Relaxed point defects in Li2SbIn3O8 (P4332)

Each is one defect in a periodic cell, named by the atoms that it adds and removes. Nearby atoms may have rearranged, and its site needn't be the most stable one. Unless it was free, the lattice is the bulk crystal's, which may come from another functional.

One O vacancy (In24Li16O63Sb8, charge +2), loosely relaxed in r2SCAN:
111
Lattice="8.9392 8.9392 0 8.9392 0 -8.9392 0 8.9392 -8.9392" pbc="T T T"
Li 10.697 10.696 -16.122
Li 15.71 15.68 -15.707
Sb 10.053 7.798 -14.537
O 8.045 7.858 -14.48
O 10.014 9.811 -14.519
In 7.798 10.053 -14.506
In 14.765 12.366 -14.493
In 12.332 14.761 -14.453
O 14.452 14.464 -14.291
Li 13.387 8.91 -13.382
O 10.029 7.867 -12.531
O 7.949 10.003 -12.369
O 14.463 12.531 -12.374
O 12.531 14.447 -12.357
O 5.636 7.602 -12.259
In 7.851 7.863 -12.267
In 10.095 10.077 -12.342
O 10.276 12.236 -12.28
Sb 14.565 14.565 -12.257
O 7.603 5.619 -12.244
O 12.3 10.164 -12.05
In 12.367 12.328 -12.058
Li 11.189 6.694 -11.194
Li 6.685 11.186 -11.184
Li 15.686 11.107 -11.109
Li 11.115 15.708 -11.139
O 5.622 5.634 -10.279
In 10.056 3.373 -10.085
O 7.743 7.741 -10.138
In 14.542 7.816 -10.053
Sb 3.343 10.05 -10.083
O 10.286 10.098 -10.142
In 10.034 12.291 -10.091
In 7.829 14.54 -10.067
In 7.865 5.612 -10.031
In 5.614 7.848 -10.017
O 3.401 8.042 -10.022
O 12.318 8.031 -10.02
O 5.348 10.026 -10.014
Sb 12.282 10.03 -10.02
O 14.286 10.003 -10.004
O 12.243 12.054 -9.978
O 9.979 14.429 -10.007
O 10.005 5.51 -9.934
O 7.86 3.398 -9.837
O 7.863 12.315 -9.85
Li 4.498 13.39 -8.964
Li 4.482 4.457 -8.856
Li 8.937 8.935 -8.945
O 3.361 10.013 -8.07
O 12.323 9.983 -8.034
O 9.813 3.359 -7.868
O 7.87 5.347 -7.853
O 5.511 7.948 -7.877
O 14.43 7.874 -7.905
Sb 7.862 12.279 -7.851
O 9.849 12.32 -7.896
O 7.879 14.284 -7.88
In 10.092 14.516 -7.857
O 7.78 1.332 -7.788
O 5.803 3.298 -7.775
Sb 7.799 3.34 -7.829
In 10.081 5.537 -7.787
In 3.376 7.797 -7.826
In 12.293 7.786 -7.849
In 14.518 10.022 -7.789
In 5.537 10.095 -7.804
O 7.738 10.283 -7.784
O 3.286 5.665 -7.746
O 5.831 12.3 -7.717
O 12.239 5.597 -7.604
O 10.1 7.736 -7.598
O 1.154 7.778 -7.607
Li 6.697 6.684 -6.694
Li 11.179 11.175 -6.704
O 7.789 3.3 -5.821
O 7.905 12.24 -5.827
O 5.666 1.194 -5.656
In 5.575 3.341 -5.583
In 3.36 5.572 -5.6
O 1.169 5.802 -5.641
O 10.168 5.831 -5.583
O 3.121 7.787 -5.639
O 8.034 7.86 -5.568
Sb 10.032 7.861 -5.602
O 12.055 7.901 -5.639
O 9.986 9.847 -5.562
In 7.79 10.031 -5.591
O 5.602 10.275 -5.646
O 3.432 3.431 -5.51
O 5.544 5.551 -5.362
Li 4.457 0.086 -4.461
Li 0.088 4.48 -4.485
Li 8.918 4.493 -4.489
O 10.004 7.877 -3.598
O 7.876 9.975 -3.453
In 3.344 3.358 -3.368
O 5.553 3.58 -3.398
O 3.581 5.543 -3.39
Sb 5.586 5.585 -3.356
In 10.025 10.09 -3.367
O 1.197 3.283 -3.277
O 7.597 5.62 -3.311
O 5.632 7.596 -3.321
In 7.817 7.826 -3.343
O 3.3 1.165 -3.14
O 5.622 5.632 -1.346
O 1.334 1.151 -1.165
O 3.301 3.117 -1.154
O 7.742 7.741 -1.203
Li 8.908 8.905 -0.037

One O vacancy (In24Li16O63Sb8, charge +1, atomic moments summing to 0.6 μB), loosely relaxed in r2SCAN:
111
Lattice="8.9392 8.9392 0 8.9392 0 -8.9392 0 8.9392 -8.9392" pbc="T T T"
Li 10.766 10.764 -16.056
Li 15.679 15.663 -15.659
Sb 10.054 7.804 -14.532
O 8.049 7.864 -14.482
O 10.013 9.816 -14.513
In 7.794 10.051 -14.51
In 14.588 12.345 -14.506
In 12.316 14.588 -14.471
O 14.494 14.516 -14.269
Li 13.392 8.922 -13.392
O 10.031 7.871 -12.528
O 7.931 10.001 -12.373
In 7.852 7.861 -12.261
In 10.074 10.081 -12.325
O 10.218 12.229 -12.262
O 14.52 12.55 -12.327
O 12.553 14.493 -12.303
Sb 14.571 14.568 -12.25
O 7.623 5.643 -12.224
O 5.656 7.62 -12.236
In 12.349 12.311 -12.235
O 12.281 10.125 -12.069
Li 11.195 6.709 -11.185
Li 6.697 11.191 -11.172
Li 11.162 15.676 -11.156
Li 15.666 11.159 -11.143
O 5.646 5.655 -10.259
In 10.052 3.372 -10.089
O 7.76 7.759 -10.122
Sb 3.35 10.052 -10.078
O 10.291 10.103 -10.13
O 12.254 12.061 -10.078
In 10.058 12.307 -10.087
In 7.832 14.536 -10.062
O 10.005 5.509 -9.951
In 7.865 5.621 -10.03
In 14.54 7.818 -10.049
In 5.622 7.85 -10.019
O 3.402 8.047 -10.019
O 12.325 8.041 -10.011
O 5.353 10.028 -10.009
Sb 12.292 10.046 -10.046
O 14.298 10.006 -10.019
O 9.979 14.444 -9.991
O 7.865 3.4 -9.834
O 7.871 12.321 -9.839
Li 4.49 13.392 -8.956
Li 4.479 4.461 -8.919
Li 8.947 8.945 -8.936
O 3.368 10.01 -8.066
O 12.333 10.006 -8.048
O 9.818 3.367 -7.87
O 7.874 5.353 -7.852
O 5.508 7.929 -7.88
O 14.445 7.889 -7.903
O 9.834 12.329 -7.874
O 7.863 14.293 -7.873
O 7.781 1.339 -7.789
O 5.806 3.309 -7.78
Sb 7.805 3.348 -7.829
In 10.085 5.554 -7.807
In 3.372 7.79 -7.832
In 12.308 7.794 -7.825
In 14.521 10.036 -7.806
In 5.555 10.073 -7.797
O 7.751 10.286 -7.776
O 5.812 12.28 -7.752
Sb 7.836 12.287 -7.834
In 10.076 14.518 -7.844
O 12.233 5.618 -7.662
O 3.276 5.658 -7.746
O 10.106 7.749 -7.591
O 1.154 7.777 -7.602
Li 6.71 6.695 -6.688
Li 11.171 11.169 -6.71
O 7.788 3.3 -5.822
O 7.805 12.251 -5.818
O 5.66 1.194 -5.666
In 5.576 3.34 -5.589
In 3.356 5.573 -5.601
O 1.165 5.805 -5.632
O 10.13 5.811 -5.601
O 3.121 7.784 -5.642
Sb 10.047 7.835 -5.59
O 12.063 7.803 -5.627
O 8.042 7.869 -5.557
In 7.795 10.054 -5.573
O 5.619 10.214 -5.649
O 3.435 3.432 -5.51
O 10.007 9.833 -5.549
O 5.542 5.55 -5.361
Li 4.462 0.024 -4.464
Li 0.027 4.478 -4.481
Li 8.927 4.487 -4.488
O 10.009 7.861 -3.585
In 3.342 3.354 -3.369
O 5.552 3.58 -3.402
O 3.582 5.541 -3.392
Sb 5.588 5.587 -3.354
O 7.891 9.976 -3.436
In 10.038 10.074 -3.361
O 1.197 3.275 -3.283
O 7.596 5.619 -3.308
O 5.633 7.595 -3.319
In 7.821 7.829 -3.342
O 3.311 1.162 -3.137
O 5.622 5.631 -1.346
O 1.341 1.153 -1.163
O 3.301 3.119 -1.156
O 7.742 7.739 -1.2
Li 8.911 8.908 -0.033

One Li vacancy (In24Li15O64Sb8, charge -1), loosely relaxed in r2SCAN:
111
Lattice="8.9392 8.9392 0 8.9392 0 -8.9392 0 8.9392 -8.9392" pbc="T T T"
Li 11.144 11.153 -15.669
Li 15.671 15.656 -15.657
Sb 10.074 7.809 -14.51
O 8.062 7.867 -14.471
O 10.036 9.823 -14.46
In 7.825 10.061 -14.532
In 14.512 12.277 -14.528
In 12.292 14.514 -14.541
O 12.368 12.37 -14.45
O 14.481 14.491 -14.3
O 10.015 7.856 -12.499
O 7.902 9.985 -12.376
O 5.634 7.594 -12.256
In 7.821 7.842 -12.283
In 10.043 10.069 -12.291
In 12.278 12.293 -12.305
O 14.491 12.521 -12.339
O 12.52 14.482 -12.329
Sb 14.528 14.528 -12.292
O 7.593 5.624 -12.247
O 10.138 12.214 -12.211
O 12.255 10.105 -12.061
Li 11.188 6.7 -11.188
Li 6.693 11.188 -11.18
Li 11.164 15.674 -11.16
Li 15.663 11.166 -11.143
O 5.624 5.634 -10.287
In 10.061 3.35 -10.056
In 7.841 5.599 -10.061
O 7.743 7.744 -10.138
In 14.528 7.805 -10.051
Sb 3.372 10.073 -10.073
O 10.289 10.096 -10.1
Sb 12.299 10.055 -10.054
O 12.248 12.063 -10.095
In 10.061 12.307 -10.065
In 7.828 14.528 -10.077
O 9.984 5.505 -9.979
In 5.598 7.82 -10.04
O 12.318 8.049 -10.012
O 3.41 8.061 -10.016
O 5.382 10.013 -10.026
O 14.295 10.006 -10.027
O 9.977 14.434 -9.984
O 7.866 3.41 -9.82
O 7.87 12.318 -9.83
Li 4.474 4.468 -8.94
Li 8.948 8.947 -8.934
O 3.422 10.036 -8.059
O 12.343 10.025 -8.05
O 7.856 5.38 -7.868
O 5.504 7.901 -7.897
O 14.434 7.896 -7.903
O 9.827 12.344 -7.855
O 7.853 14.293 -7.875
O 5.793 3.348 -7.773
Sb 7.808 3.369 -7.806
O 9.822 3.421 -7.844
In 10.07 5.59 -7.837
O 3.279 5.665 -7.755
In 3.348 7.825 -7.821
In 12.307 7.815 -7.821
In 5.591 10.043 -7.811
In 14.549 10.041 -7.817
O 7.781 10.286 -7.785
O 5.816 12.256 -7.775
Sb 7.822 12.296 -7.821
In 10.063 14.552 -7.838
O 7.731 1.407 -7.733
O 12.214 5.669 -7.742
O 10.096 7.78 -7.593
O 1.208 7.734 -7.534
Li 6.7 6.693 -6.693
Li 11.167 11.169 -6.712
O 7.777 3.339 -5.792
O 7.784 12.249 -5.814
O 5.664 1.186 -5.662
O 5.668 10.136 -5.665
In 5.565 3.326 -5.588
In 3.355 5.565 -5.616
O 1.17 5.794 -5.593
O 10.106 5.818 -5.624
O 3.149 7.776 -5.603
Sb 10.057 7.824 -5.584
O 12.064 7.785 -5.632
O 8.05 7.87 -5.563
In 7.814 10.061 -5.574
O 3.423 3.423 -5.518
O 10.024 9.828 -5.538
O 5.534 5.541 -5.372
Li 4.468 0.001 -4.467
Li 0.002 4.475 -4.472
Li 8.923 4.477 -4.479
Li 4.46 8.923 -4.464
O 10.006 7.853 -3.587
In 3.325 3.354 -3.377
O 5.54 3.57 -3.408
O 3.569 5.534 -3.402
Sb 5.575 5.577 -3.366
In 7.804 7.828 -3.351
O 7.898 9.977 -3.447
O 1.186 3.278 -3.276
O 7.578 5.595 -3.337
O 5.603 7.58 -3.345
In 10.043 10.062 -3.332
O 3.348 1.169 -3.148
O 5.595 5.605 -1.362
O 7.663 7.663 -1.277
O 1.409 1.209 -1.209
O 3.338 3.148 -1.164
Li 4.477 4.462 -0.02

One Sb vacancy (In24Li16O64Sb7, charge -5), loosely relaxed in r2SCAN:
111
Lattice="8.9392 8.9392 0 8.9392 0 -8.9392 0 8.9392 -8.9392" pbc="T T T"
Li 8.97 8.968 -17.851
Li 13.411 13.405 -17.699
Li 11.236 11.232 -15.585
Li 15.614 15.581 -15.633
O 14.468 14.472 -14.746
O 8.072 7.877 -14.584
Sb 10.06 7.84 -14.532
O 10.035 9.84 -14.512
In 7.802 10.033 -14.481
O 12.371 12.367 -14.449
In 14.58 12.44 -14.377
In 12.443 14.575 -14.375
Li 8.928 4.529 -13.381
Li 13.408 9.12 -13.408
Li 9.124 13.409 -13.412
Li 4.503 8.924 -13.349
O 10.034 7.884 -12.559
O 7.943 9.953 -12.386
O 14.476 12.072 -12.354
In 7.668 7.668 -12.345
In 10.055 10.057 -12.29
O 12.078 14.466 -12.343
O 8.036 5.635 -12.237
O 5.642 8.031 -12.241
O 10.161 12.167 -12.198
In 12.446 12.442 -12.239
O 12.227 10.075 -12.024
Li 10.992 6.704 -11.177
Li 6.704 10.989 -11.173
Li 15.585 11.181 -11.203
Li 11.187 15.611 -11.235
In 7.67 5.53 -10.213
In 5.534 7.662 -10.209
In 10.035 3.398 -10.08
O 7.743 7.74 -10.136
Sb 12.275 10.05 -10.051
O 10.275 10.079 -10.07
In 10.084 12.312 -10.104
In 7.832 14.519 -10.058
In 14.523 7.821 -10.048
O 12.319 8.03 -9.996
O 3.298 8.069 -10.002
O 5.322 10.03 -9.995
O 14.29 9.981 -9.998
Sb 3.349 10.056 -10.04
O 12.239 12.038 -10
O 9.956 14.46 -9.97
O 9.955 5.493 -9.939
O 7.877 3.292 -9.81
O 5.639 5.638 -9.838
O 7.885 12.316 -9.848
Li 8.879 8.876 -9.002
Li 4.528 4.497 -8.95
O 3.369 10.033 -8.04
O 12.338 9.993 -8.031
O 5.494 7.939 -7.925
O 14.462 7.909 -7.925
O 9.849 12.336 -7.884
O 7.884 14.287 -7.898
O 7.778 1.325 -7.762
O 5.826 3.287 -7.751
Sb 7.842 3.345 -7.822
O 9.843 3.365 -7.847
O 7.888 5.317 -7.847
In 10.06 5.587 -7.827
In 3.4 7.8 -7.844
In 12.315 7.773 -7.797
In 14.528 10.038 -7.81
In 5.591 10.051 -7.823
O 7.811 10.271 -7.799
O 5.856 12.224 -7.804
Sb 7.829 12.271 -7.828
In 10.071 14.527 -7.84
O 3.262 5.652 -7.719
O 12.171 5.679 -7.719
O 1.179 7.776 -7.612
O 10.081 7.807 -7.605
Li 6.708 6.7 -6.887
Li 11.143 11.14 -6.736
O 7.797 3.291 -5.801
O 7.879 12.237 -5.84
O 5.655 1.218 -5.678
O 1.19 5.824 -5.65
O 10.08 5.852 -5.653
O 5.681 10.156 -5.711
In 5.591 3.343 -5.593
In 3.349 5.587 -5.596
O 3.141 7.793 -5.646
Sb 10.053 7.825 -5.606
O 8.033 7.882 -5.562
O 12.041 7.874 -5.641
In 7.775 10.081 -5.565
O 3.44 3.437 -5.502
O 9.996 9.845 -5.542
O 5.539 5.551 -5.358
O 9.984 7.881 -3.59
In 3.345 3.345 -3.352
O 5.552 3.581 -3.403
O 3.583 5.537 -3.389
Sb 5.586 5.585 -3.353
In 7.823 7.83 -3.358
O 7.91 9.954 -3.418
In 10.04 10.068 -3.352
O 1.221 3.26 -3.288
O 7.59 5.621 -3.307
O 5.633 7.589 -3.318
O 3.29 1.186 -3.116
O 5.623 5.632 -1.349
O 1.329 1.177 -1.163
O 7.734 7.731 -1.207
O 3.293 3.137 -1.146

One Sb vacancy (In24Li16O64Sb7, charge -4, atomic moments summing to 0.8 μB), loosely relaxed in r2SCAN:
111
Lattice="8.9392 8.9392 0 8.9392 0 -8.9392 0 8.9392 -8.9392" pbc="T T T"
Li 8.968 8.966 -17.852
Li 13.415 13.407 -17.722
Li 15.631 15.603 -15.653
Li 11.24 11.237 -15.58
O 14.488 14.499 -14.702
O 8.07 7.877 -14.577
Sb 10.059 7.836 -14.531
O 10.035 9.839 -14.502
In 7.804 10.038 -14.485
O 12.391 12.386 -14.426
In 14.592 12.442 -14.389
In 12.439 14.59 -14.385
Li 8.947 4.504 -13.401
Li 4.485 8.941 -13.369
Li 13.408 9.094 -13.406
Li 9.098 13.413 -13.414
O 10.019 7.876 -12.551
In 7.678 7.673 -12.358
O 7.931 9.942 -12.381
O 7.989 5.608 -12.259
O 5.627 7.99 -12.261
In 10.052 10.058 -12.291
O 14.499 12.122 -12.333
O 12.119 14.479 -12.326
O 10.166 12.178 -12.204
In 12.433 12.431 -12.229
O 12.238 10.094 -12.033
Li 11.017 6.702 -11.179
Li 6.7 11.013 -11.173
Li 15.606 11.166 -11.186
Li 11.173 15.624 -11.217
In 7.674 5.519 -10.204
In 5.523 7.672 -10.2
O 7.722 7.721 -10.159
In 10.039 3.395 -10.077
O 10.275 10.078 -10.082
Sb 12.277 10.053 -10.053
In 10.078 12.31 -10.1
In 7.831 14.522 -10.057
O 9.944 5.498 -9.951
In 14.526 7.823 -10.049
O 12.318 8.036 -10
O 3.305 8.063 -10.003
O 5.329 10.012 -10.002
O 14.291 9.986 -10
Sb 3.349 10.054 -10.041
O 12.239 12.043 -10.008
O 9.957 14.456 -9.972
O 5.617 5.624 -9.884
O 7.876 3.3 -9.814
O 7.882 12.314 -9.845
Li 8.875 8.872 -9.005
Li 4.51 4.482 -8.934
O 3.378 10.031 -8.039
O 12.335 9.996 -8.036
O 7.879 5.325 -7.862
O 5.499 7.929 -7.931
O 14.459 7.91 -7.924
O 9.845 12.333 -7.883
O 7.882 14.287 -7.895
O 7.779 1.329 -7.764
O 5.825 3.292 -7.755
Sb 7.839 3.346 -7.824
O 9.842 3.374 -7.846
In 10.062 5.587 -7.83
In 3.397 7.799 -7.84
In 12.313 7.777 -7.803
In 5.589 10.049 -7.817
In 14.527 10.04 -7.807
O 7.8 10.27 -7.798
O 5.849 12.232 -7.789
Sb 7.827 12.273 -7.827
In 10.071 14.526 -7.84
O 3.264 5.653 -7.721
O 12.181 5.675 -7.714
O 1.178 7.777 -7.609
O 10.081 7.798 -7.605
Li 6.707 6.697 -6.862
Li 11.146 11.143 -6.732
O 7.798 3.293 -5.805
O 7.872 12.234 -5.837
O 5.657 1.216 -5.674
O 5.675 10.17 -5.694
In 5.59 3.343 -5.593
In 3.347 5.585 -5.595
O 1.185 5.822 -5.647
O 10.097 5.845 -5.645
O 3.137 7.794 -5.644
Sb 10.056 7.824 -5.603
O 8.038 7.879 -5.562
O 12.046 7.87 -5.64
In 7.779 10.074 -5.567
O 3.439 3.435 -5.502
O 9.998 9.841 -5.544
O 5.537 5.55 -5.359
O 9.989 7.877 -3.589
In 3.346 3.343 -3.352
O 5.552 3.58 -3.403
O 3.582 5.535 -3.389
Sb 5.586 5.586 -3.354
In 7.826 7.828 -3.355
O 7.909 9.955 -3.42
In 10.042 10.068 -3.353
O 1.22 3.261 -3.285
O 7.591 5.62 -3.306
O 5.635 7.59 -3.317
O 3.295 1.18 -3.116
O 5.623 5.633 -1.349
O 1.332 1.174 -1.161
O 7.737 7.734 -1.204
O 3.295 3.132 -1.143

One In vacancy (In23Li16O64Sb8, charge -3), loosely relaxed in r2SCAN:
111
Lattice="8.9392 8.9392 0 8.9392 0 -8.9392 0 8.9392 -8.9392" pbc="T T T"
Li 15.705 15.59 -15.682
Li 11.153 11.182 -15.517
Sb 10.057 7.82 -14.524
O 8.041 7.862 -14.497
O 9.997 9.818 -14.464
In 7.824 10.057 -14.506
In 14.486 12.259 -14.488
In 12.29 14.505 -14.53
O 12.372 12.396 -14.397
O 14.477 14.509 -14.291
Li 13.347 8.975 -13.354
Li 13.424 17.861 -13.422
O 9.995 7.867 -12.522
O 10.073 12.233 -12.5
O 7.832 9.966 -12.37
In 7.839 7.836 -12.283
O 14.452 12.547 -12.315
Sb 14.515 14.529 -12.291
O 12.517 14.555 -12.325
O 7.592 5.623 -12.244
O 5.643 7.604 -12.248
In 9.967 10.203 -12.166
In 12.097 12.393 -12.155
O 12.232 10.137 -12.065
Li 11.19 6.81 -11.173
Li 15.539 11.166 -11.158
Li 11.169 15.677 -11.163
Li 6.759 11.223 -11.105
O 5.63 5.654 -10.28
In 8.013 14.387 -10.157
In 10.058 3.367 -10.071
In 7.83 5.602 -10.065
O 7.741 7.738 -10.131
O 10.309 9.861 -10.101
Sb 12.242 10.096 -10.055
O 12.396 12.038 -10.073
O 9.976 5.508 -9.982
In 5.608 7.837 -10.039
In 14.563 7.78 -10.024
O 12.387 8.022 -10.001
O 3.407 8.069 -10.01
O 5.357 10.022 -10.013
O 14.312 9.961 -10.012
Sb 3.36 10.063 -10.044
O 10.035 14.738 -10.002
O 7.871 3.388 -9.837
O 7.721 12.304 -9.801
Li 8.989 9.03 -8.962
Li 13.354 13.344 -8.992
Li 4.575 13.393 -8.933
Li 8.963 17.75 -8.95
O 3.395 10.028 -8.043
O 12.354 9.999 -8.025
In 10.144 14.405 -7.972
O 9.826 3.404 -7.862
O 7.856 5.356 -7.877
O 5.503 7.917 -7.899
O 14.464 7.876 -7.869
Sb 7.873 12.291 -7.859
O 7.879 14.3 -7.903
O 7.785 1.341 -7.795
O 5.82 3.31 -7.79
Sb 7.818 3.344 -7.831
In 10.072 5.595 -7.841
In 3.353 7.799 -7.818
In 12.313 7.814 -7.843
In 14.528 10.026 -7.837
In 5.593 10.068 -7.79
O 7.766 10.259 -7.761
O 3.341 5.662 -7.731
O 12.212 5.663 -7.743
O 5.804 12.244 -7.727
O 1.179 7.76 -7.583
O 10.09 7.775 -7.598
O 9.806 12.341 -7.622
Li 11.127 11.204 -6.789
Li 6.69 6.716 -6.687
O 7.769 3.309 -5.836
O 7.725 12.236 -5.785
O 5.673 1.195 -5.684
In 5.564 3.335 -5.606
In 3.331 5.571 -5.601
O 1.177 5.817 -5.631
O 10.097 5.832 -5.643
O 3.134 7.787 -5.623
Sb 10.055 7.834 -5.599
O 12.063 7.787 -5.642
O 8.049 7.879 -5.551
O 5.649 10.104 -5.639
In 7.801 10.08 -5.573
O 3.431 3.422 -5.505
O 10.022 9.833 -5.538
O 5.529 5.544 -5.372
Li 8.924 13.405 -4.573
Li 8.943 4.456 -4.508
O 10.017 7.875 -3.597
In 3.35 3.356 -3.367
O 5.548 3.573 -3.421
O 3.583 5.536 -3.39
Sb 5.599 5.585 -3.359
O 7.597 5.618 -3.38
O 7.905 9.978 -3.424
In 10.045 10.07 -3.358
O 1.205 3.273 -3.272
O 5.635 7.585 -3.334
In 7.824 7.826 -3.328
O 3.321 1.168 -3.118
O 5.662 5.606 -1.375
O 1.352 1.157 -1.168
O 3.306 3.13 -1.153
O 7.738 7.69 -1.22

One In vacancy (In23Li16O64Sb8, charge -2, atomic moments summing to 0.8 μB), loosely relaxed in r2SCAN:
111
Lattice="8.9392 8.9392 0 8.9392 0 -8.9392 0 8.9392 -8.9392" pbc="T T T"
Li 15.704 15.602 -15.685
Li 11.157 11.172 -15.554
Sb 10.058 7.82 -14.526
O 8.047 7.872 -14.497
In 7.824 10.061 -14.508
In 14.487 12.268 -14.509
In 12.277 14.501 -14.516
O 10.009 9.834 -14.446
O 12.345 12.379 -14.361
O 14.47 14.5 -14.299
Li 13.348 8.978 -13.362
Li 13.418 17.869 -13.423
O 10.001 7.864 -12.523
O 10.104 12.286 -12.46
O 7.864 9.987 -12.367
O 7.602 5.631 -12.252
O 5.646 7.608 -12.258
In 7.84 7.844 -12.279
O 14.483 12.545 -12.328
O 12.527 14.536 -12.315
Sb 14.534 14.537 -12.301
In 9.988 10.156 -12.158
O 12.218 10.146 -12.056
In 12.213 12.366 -12.137
Li 11.189 6.796 -11.165
Li 11.206 15.701 -11.209
Li 6.737 11.208 -11.114
Li 15.565 11.168 -11.149
O 5.635 5.649 -10.29
In 10.059 3.365 -10.07
In 7.837 5.605 -10.065
O 7.742 7.742 -10.135
O 10.303 9.89 -10.097
Sb 3.355 10.062 -10.055
O 12.39 12.041 -10.06
In 7.914 14.375 -10.136
O 9.979 5.508 -9.98
In 5.608 7.832 -10.043
In 14.561 7.796 -10.029
O 12.378 8.03 -9.994
O 3.397 8.061 -10.017
O 5.353 10.014 -10.02
O 14.308 9.969 -10.009
Sb 12.24 10.094 -10.029
O 10.009 14.698 -10.048
O 7.872 3.391 -9.834
O 7.73 12.296 -9.814
Li 8.989 9.014 -8.954
Li 13.375 13.345 -8.976
Li 4.549 13.387 -8.937
Li 8.956 17.784 -8.943
O 3.393 10.022 -8.05
O 12.353 9.994 -8.01
O 9.83 3.403 -7.857
O 7.858 5.361 -7.874
O 5.499 7.911 -7.903
O 14.473 7.879 -7.876
Sb 7.88 12.27 -7.867
O 7.891 14.295 -7.914
In 10.126 14.395 -7.93
O 7.786 1.347 -7.788
O 5.823 3.313 -7.78
Sb 7.822 3.352 -7.829
In 10.073 5.594 -7.84
O 3.313 5.662 -7.751
In 3.353 7.801 -7.823
In 12.323 7.8 -7.831
In 14.528 10.03 -7.829
In 5.591 10.062 -7.798
O 7.764 10.248 -7.763
O 12.213 5.651 -7.727
O 5.81 12.245 -7.739
O 9.814 12.333 -7.658
O 1.167 7.747 -7.598
O 10.097 7.773 -7.597
Li 11.131 11.186 -6.778
Li 6.693 6.717 -6.695
O 7.778 3.314 -5.826
O 7.732 12.234 -5.802
O 5.677 1.197 -5.676
In 5.564 3.337 -5.598
In 3.331 5.57 -5.611
O 1.172 5.818 -5.632
O 10.091 5.829 -5.633
O 3.129 7.791 -5.632
Sb 10.054 7.837 -5.6
O 12.061 7.78 -5.633
O 5.64 10.115 -5.645
In 7.792 10.075 -5.568
O 3.43 3.427 -5.507
O 8.048 7.875 -5.547
O 10.016 9.833 -5.539
O 5.527 5.553 -5.375
Li 8.926 13.401 -4.563
Li 8.896 4.518 -4.534
O 10.02 7.87 -3.594
In 3.342 3.358 -3.369
O 5.544 3.583 -3.417
O 3.574 5.544 -3.398
Sb 5.583 5.594 -3.365
O 7.588 5.614 -3.365
O 7.902 9.969 -3.418
In 10.042 10.075 -3.36
O 1.199 3.275 -3.272
O 5.64 7.594 -3.326
In 7.831 7.821 -3.327
O 3.317 1.168 -3.125
O 5.634 5.619 -1.374
O 1.347 1.153 -1.168
O 3.305 3.128 -1.155
O 7.76 7.664 -1.208

One interstitial O atom (In24Li16O65Sb8, charge -2), loosely relaxed in r2SCAN:
113
Lattice="8.9392 8.9392 0 8.9392 0 -8.9392 0 8.9392 -8.9392" pbc="T T T"
Li 17.836 17.85 -17.863
Li 13.682 13.688 -17.742
O 15.004 14.957 -17.354
Li 15.536 15.604 -15.751
Li 11.193 11.176 -15.667
Sb 10.056 7.805 -14.568
In 7.781 10.05 -14.558
O 8.055 7.872 -14.518
O 10.011 9.823 -14.526
In 14.554 12.269 -14.526
O 12.393 12.369 -14.468
In 12.3 14.52 -14.544
O 14.475 14.467 -14.276
O 10.01 7.853 -12.556
O 7.889 9.974 -12.406
O 7.592 5.618 -12.26
O 5.63 7.584 -12.269
In 7.819 7.829 -12.322
In 10.034 10.058 -12.337
O 10.127 12.198 -12.261
In 12.273 12.268 -12.334
O 14.492 12.502 -12.33
O 12.513 14.462 -12.318
Sb 14.521 14.511 -12.292
O 12.242 10.077 -12.102
Li 11.248 6.694 -11.212
Li 6.675 11.239 -11.196
Li 11.089 15.625 -11.167
Li 15.619 11.1 -11.148
O 5.634 5.635 -10.29
O 7.747 7.745 -10.17
O 10.264 10.07 -10.168
O 12.227 12.053 -10.153
In 10.098 3.391 -10.082
In 7.856 5.606 -10.088
In 5.605 7.831 -10.071
Sb 12.278 10.027 -10.091
Sb 3.369 10.079 -10.081
In 10.008 12.301 -10.122
O 9.99 5.531 -9.995
O 3.398 8.065 -10.028
O 5.376 10.011 -10.045
O 14.266 9.954 -10.025
O 9.856 14.425 -9.992
O 12.283 8.031 -9.948
O 7.897 3.405 -9.845
In 7.586 14.497 -9.788
In 14.483 7.593 -9.737
O 7.859 12.268 -9.75
Li 13.425 13.414 -9.007
Li 8.961 8.953 -8.928
O 3.423 10.038 -8.071
O 12.242 10.117 -8.092
O 9.855 3.425 -7.874
O 7.878 5.386 -7.894
O 5.523 7.905 -7.929
O 9.954 12.182 -7.905
In 10.165 14.458 -7.886
O 7.758 1.388 -7.816
O 5.834 3.409 -7.825
Sb 7.853 3.376 -7.841
In 10.071 5.625 -7.839
O 3.334 5.681 -7.816
In 3.37 7.842 -7.844
In 5.62 10.043 -7.816
In 14.452 10.205 -7.843
O 12.156 5.753 -7.705
In 12.228 7.92 -7.723
O 7.826 10.182 -7.728
O 5.926 12.168 -7.715
Sb 7.95 12.189 -7.731
O 1.177 7.755 -7.63
O 14.274 8.211 -7.613
O 8.167 14.106 -7.579
O 10.033 7.795 -7.523
Li 6.722 6.71 -6.717
Li 11.17 11.152 -6.731
O 7.807 3.326 -5.848
O 5.664 1.281 -5.653
In 3.36 5.573 -5.673
O 3.129 7.805 -5.68
O 5.633 10.105 -5.652
O 7.842 12.112 -5.715
O 3.433 3.429 -5.576
In 5.589 3.382 -5.629
O 1.209 5.815 -5.636
O 10.088 5.788 -5.588
O 5.567 5.593 -5.466
O 8.014 7.806 -5.463
Sb 10.01 7.782 -5.503
O 12.007 7.783 -5.537
O 9.984 9.785 -5.493
In 7.755 9.962 -5.498
Li 13.408 8.96 -4.509
Li 8.956 13.397 -4.525
Li 8.898 4.519 -4.411
Li 4.485 8.906 -4.428
O 3.533 5.556 -3.558
O 5.555 3.586 -3.518
Sb 5.583 5.641 -3.462
O 9.985 7.847 -3.505
In 3.368 3.381 -3.403
O 7.899 9.96 -3.365
O 1.216 3.28 -3.284
O 5.629 7.629 -3.319
In 10.036 10.076 -3.337
O 7.581 5.619 -3.229
In 7.793 7.812 -3.18
O 3.317 1.171 -3.146
O 5.355 5.501 -1.612
O 1.359 1.166 -1.157
O 3.317 3.124 -1.192
O 7.699 7.751 -1.098
